Relaxed surfaces of Y4Ga2O (P21/m)

Miller indices refer to the conventional cell with roughly a = 6.3 Å, b = 6.6 Å, c = 8.2 Å, beta = 109.0°. A slab's termination, or an adsorbate's site, needn't be the most stable one. Unless it was free, the lattice is the bulk crystal's, which may come from another functional.

A (10-1) slab (8 Ga, 4 O and 16 Y atoms), relaxed in PBEsol:
28
Lattice="6.6675 0 0 0 8.6297 0 0 0 24.9209" pbc="T T F"
Ga 1.667 1.988 7.729
Y 1.667 4.858 7.935
Y 0.026 8.291 8.268
Y 3.308 8.291 8.268
Ga 5.001 5.9 8.452
Y 5.001 2.937 8.686
O 5.001 0.79 8.983
O 1.667 4.571 10.006
Y 1.667 2.486 10.663
Ga 1.667 8.158 10.795
Y 0.007 5.619 10.993
Y 3.326 5.619 10.993
Y 5.001 0.328 11.255
Ga 5.001 3.232 11.591
Ga 1.667 4.609 13.33
Y 1.667 7.513 13.666
Y 3.341 2.222 13.928
Y 6.66 2.222 13.928
Ga 5.001 8.313 14.126
Y 5.001 5.354 14.258
O 5.001 3.27 14.915
O 1.667 7.05 15.938
Y 1.667 4.904 16.235
Ga 1.667 1.94 16.469
Y 3.36 8.18 16.653
Y 6.641 8.18 16.653
Y 5.001 2.983 16.986
Ga 5.001 5.853 17.192

A (010) slab (8 Ga, 4 O and 16 Y atoms), relaxed in PBEsol:
28
Lattice="6.3006 0 0 2.7207 7.8522 0 0 0 28.6044" pbc="T T F"
Y 5.605 5.463 7.903
O 4.008 6.137 9.111
Ga 7.033 7.495 9.333
Y 0.903 0.447 9.385
Ga 6.226 3.252 9.622
Y 2.198 5.039 9.695
Y 3.817 2.031 10.857
Y 5.265 5.775 11.065
Ga 1.999 0.27 12.632
O 5.07 1.561 12.582
Y 6.861 2.825 12.627
Ga 3.028 4.509 12.608
Y 8.186 7.276 12.668
Y 3.753 2.1 14.22
Y 5.269 5.752 14.385
Y 0.835 0.576 15.937
Ga 5.993 3.343 15.996
Y 2.161 5.027 15.977
O 3.951 6.291 16.022
Ga 7.022 7.582 15.972
Y 3.757 2.077 17.539
Y 5.205 5.821 17.747
Y 6.823 2.813 18.909
Ga 2.795 4.6 18.982
Y 8.119 7.405 19.219
Ga 1.988 0.357 19.272
O 5.013 1.715 19.493
Y 3.416 2.39 20.701

A (011) slab (8 Ga, 4 O and 16 Y atoms), relaxed in PBEsol with the first 12 atoms held:
28
Lattice="6.3006 0 0 2.7207 10.3011 0 0 0 23.6741" pbc="T T F"
Y 5.715 3.219 9.873
Ga 8.309 7.767 10.384
Y 3.783 10.202 10.483
Y 2.518 4.883 10.626
Ga 3.271 1.96 10.942
Y 5.471 7.115 10.938
Ga 6.609 5.002 12.732
Y 7.13 10.147 12.736
Y 1.062 2.078 13.048
Y 2.518 7.061 13.191
Ga 4.292 9.496 13.29
Y 4.165 3.743 13.801
Ga 0.277 0.904 7.921
Y 7.129 6.024 7.941
Y 3.778 8.211 7.881
Y 2.614 2.778 8.076
Ga 4.243 5.396 8.292
O 1.208 4.187 8.916
Y 6.904 9.898 9.025
O 5.103 8.746 9.468
O 7.498 8.516 14.206
Y 5.697 7.365 14.65
O 2.372 2.774 14.758
Ga 5.637 1.566 15.382
Y 7.267 4.183 15.598
Y 2.752 0.937 15.733
Ga 3.303 6.058 15.753
Y 2.522 9.052 15.793

A (11-1) slab (12 Ga, 6 O and 24 Y atoms), relaxed in PBEsol:
42
Lattice="8.6297 0 0 2.6136 8.7933 0 0 0 27.8465" pbc="T T F"
Ga 5.779 4.642 7.883
Y 2.853 4.199 8.007
O 9.416 4.6 8.083
Y 8.172 2.951 8.397
Y 4.958 7.38 8.38
Ga 2.018 1.396 9.054
Y 4.856 1.289 9.562
Y 8.814 6.023 9.638
Ga 3.099 6.12 10.138
Y 8.353 0.237 10.583
Y 5.636 4.68 10.711
O 4.532 2.765 11.028
Y 2.424 3.212 11.437
Ga 8.085 3.145 11.472
Ga 8.373 8.047 11.839
Y 5.375 8.036 12.072
O 3.278 8.491 12.472
Y 5.514 2.165 12.875
Y 2.215 6.625 12.91
Ga 4.645 5.024 13.507
Y 7.572 4.963 13.833
Y 8.899 1.194 14.013
Ga 3.196 1.133 14.339
Y 8.239 8.325 14.936
Y 2.327 3.993 14.971
O 7.177 6.459 15.375
Y 5.08 6.914 15.774
Ga 2.081 6.904 16.008
Y 5.417 2.945 16.41
Ga 8.386 3.013 16.375
O 3.309 3.392 16.818
Y 2.205 1.477 17.136
Y 8.117 5.92 17.264
Ga 4.742 0.037 17.709
Y 7.657 0.134 18.208
Y 2.985 4.869 18.285
Ga 5.823 4.761 18.792
Y 8.299 3.206 19.449
Y 5.497 7.571 19.467
O 7.054 1.557 19.763
Y 4.988 1.959 19.84
Ga 2.062 1.516 19.963
